Relaxed structures: P63/mmc CuAlO2(11-20) on C2/c Ta2O5(100)

1 cell of CuAlO2(11-20) on 2 of Ta2O5(100), with [1-100] along [010]; the film is strained by −1.4% and −2.4% in the plane and +1.1% along its normal. The learned potential PET-MAD placed the film on the substrate, for up to three pairs of terminations. DFT then relaxed up to 6 Å on each side of the interface, with the rest of the substrate held and the rest of the film rigid, and the same atoms of each slab alone.

The strained slab of P63/mmc CuAlO2(11-20) alone (26 Al, 26 Cu and 52 O atoms), relaxed in r2SCAN+rVV10:
104
Lattice="4.8378 0 0 0 11.0218 0 0 0 30.72" pbc="T T F"
O 3.621 0.776 6.687
Cu 3.629 2.61 6.747
O 3.622 4.444 6.687
O 1.686 6.287 6.686
Cu 1.679 8.12 6.748
O 1.685 9.954 6.688
Al 0.235 5.365 6.959
Al 0.234 10.876 6.96
Al 2.654 5.366 8.064
Al 2.653 10.877 8.065
O 1.084 0.811 8.225
O 1.084 4.412 8.225
O 4.223 6.322 8.224
O 4.222 9.922 8.226
Cu 1.07 2.611 8.274
Cu 4.237 8.122 8.274
O 3.466 0.792 9.603
Cu 3.473 2.612 9.616
O 3.466 4.431 9.603
O 1.841 6.303 9.602
Cu 1.834 8.122 9.616
O 1.841 9.942 9.604
Al 0.234 5.367 9.666
Al 0.234 10.878 9.666
Al 2.654 5.368 11.039
Al 2.653 10.879 11.04
O 1.042 0.796 11.068
Cu 1.046 2.613 11.076
O 1.043 4.43 11.068
O 4.265 6.307 11.068
Cu 4.261 8.124 11.076
O 4.264 9.941 11.069
O 3.459 0.799 12.495
Cu 3.461 2.614 12.493
O 3.457 4.428 12.495
Al 0.235 5.369 12.495
O 1.85 6.31 12.493
Cu 1.847 8.124 12.494
O 1.848 9.94 12.496
Al 0.234 10.88 12.495
O 1.04 0.799 13.927
Cu 1.042 2.614 13.926
O 1.038 4.428 13.927
Al 2.654 5.369 13.927
O 4.269 6.31 13.926
Cu 4.266 8.124 13.926
O 4.267 9.94 13.929
Al 2.652 10.88 13.928
O 3.459 0.799 15.36
Cu 3.461 2.614 15.358
O 3.457 4.428 15.359
Al 0.235 5.369 15.359
O 1.85 6.31 15.358
Cu 1.847 8.124 15.358
O 1.848 9.94 15.361
Al 0.234 10.88 15.36
O 1.04 0.799 16.792
Cu 1.042 2.614 16.79
O 1.038 4.428 16.791
Al 2.654 5.369 16.791
O 4.269 6.31 16.79
Cu 4.266 8.124 16.79
O 4.267 9.94 16.793
Al 2.652 10.88 16.792
O 3.459 0.799 18.224
Cu 3.461 2.614 18.223
O 3.457 4.428 18.224
Al 0.235 5.369 18.224
O 1.85 6.31 18.223
Cu 1.847 8.124 18.223
O 1.848 9.94 18.226
Al 0.234 10.88 18.224
O 1.042 0.798 19.647
Cu 1.047 2.614 19.648
O 1.042 4.43 19.647
O 4.265 6.308 19.646
Cu 4.264 8.124 19.647
O 4.264 9.941 19.647
Al 2.653 5.369 19.68
Al 2.652 10.881 19.681
O 3.468 0.793 21.113
Cu 3.472 2.613 21.095
O 3.467 4.433 21.11
Al 0.234 5.369 21.05
O 1.839 6.303 21.111
Cu 1.837 8.124 21.095
O 1.839 9.945 21.112
Al 0.234 10.88 21.05
O 1.086 0.813 22.498
Cu 1.072 2.612 22.458
O 1.086 4.411 22.494
O 4.221 6.324 22.497
Cu 4.234 8.123 22.457
O 4.221 9.922 22.494
Al 2.653 5.367 22.655
Al 2.653 10.878 22.656
Al 0.234 5.365 23.76
Al 0.234 10.876 23.761
O 3.619 0.776 24.035
Cu 3.643 2.608 23.983
O 3.62 4.44 24.027
O 1.687 6.287 24.031
Cu 1.667 8.119 23.98
O 1.686 9.952 24.027
